Relaxed crystal structures

Ba2La2Co4O11 (Pmmm), relaxed in HSE06:
{"group": "Pmmm", "cell": {"a": 4.044, "b": 7.614, "c": 7.807}, "sites": [["Ba", "2q", 0, 0, 0.253], ["La", "2r", 0, 0.5, 0.237], ["Co", "2o", 0.5, 0.2516, 0], ["Co", "2p", 0.5, 0.2491, 0.5], ["O", "1b", 0.5, 0, 0], ["O", "1d", 0.5, 0, 0.5], ["O", "1f", 0.5, 0.5, 0], ["O", "2m", 0, 0.2645, 0], ["O", "2n", 0, 0.2988, 0.5], ["O", "4v", 0.5, 0.2895, 0.2661]]}

BaCe2EuO6 (Pmc21), relaxed in HSE06:
{"group": "Pmc2_1", "cell": {"a": 8.677, "b": 6.081, "c": 6.175}, "sites": [["Ba", "2a", 0, 0.2409, 0], ["Ce", "4c", 0.2566, 0.2477, 0.468], ["Eu", "2b", 0.5, 0.2626, 0.9242], ["O", "2a", 0, 0.3264, 0.4497], ["O", "2b", 0.5, 0.1414, 0.5121], ["O", "4c", 0.2106, 0.0433, 0.7638], ["O", "4c", 0.3106, 0.4609, 0.1789]]}

BaSr2CoO5 (I4/mcm), relaxed in HSE06:
{"group": "I4/mcm", "cell": {"a": 7.009, "c": 11.284}, "sites": [["Ba", "4a", 0, 0, 0.25], ["Sr", "8h", 0.1795, 0.6795, 0], ["Co", "4b", 0, 0.5, 0.25], ["O", "4c", 0, 0, 0], ["O", "16l", 0.1385, 0.6385, 0.3496]]}

BaCe2EuO6 (Pmn21), relaxed in HSE06:
{"group": "Pmn2_1", "cell": {"a": 8.645, "b": 6.182, "c": 6.095}, "sites": [["Ba", "2a", 0, 0.7729, 0.993], ["Eu", "2a", 0, 0.2981, 0.518], ["Ce", "4b", 0.251, 0.7536, 0.5001], ["O", "2a", 0, 0.2271, 0.1094], ["O", "2a", 0, 0.7106, 0.4189], ["O", "4b", 0.1956, 0.0464, 0.7021], ["O", "4b", 0.3002, 0.4743, 0.2743]]}
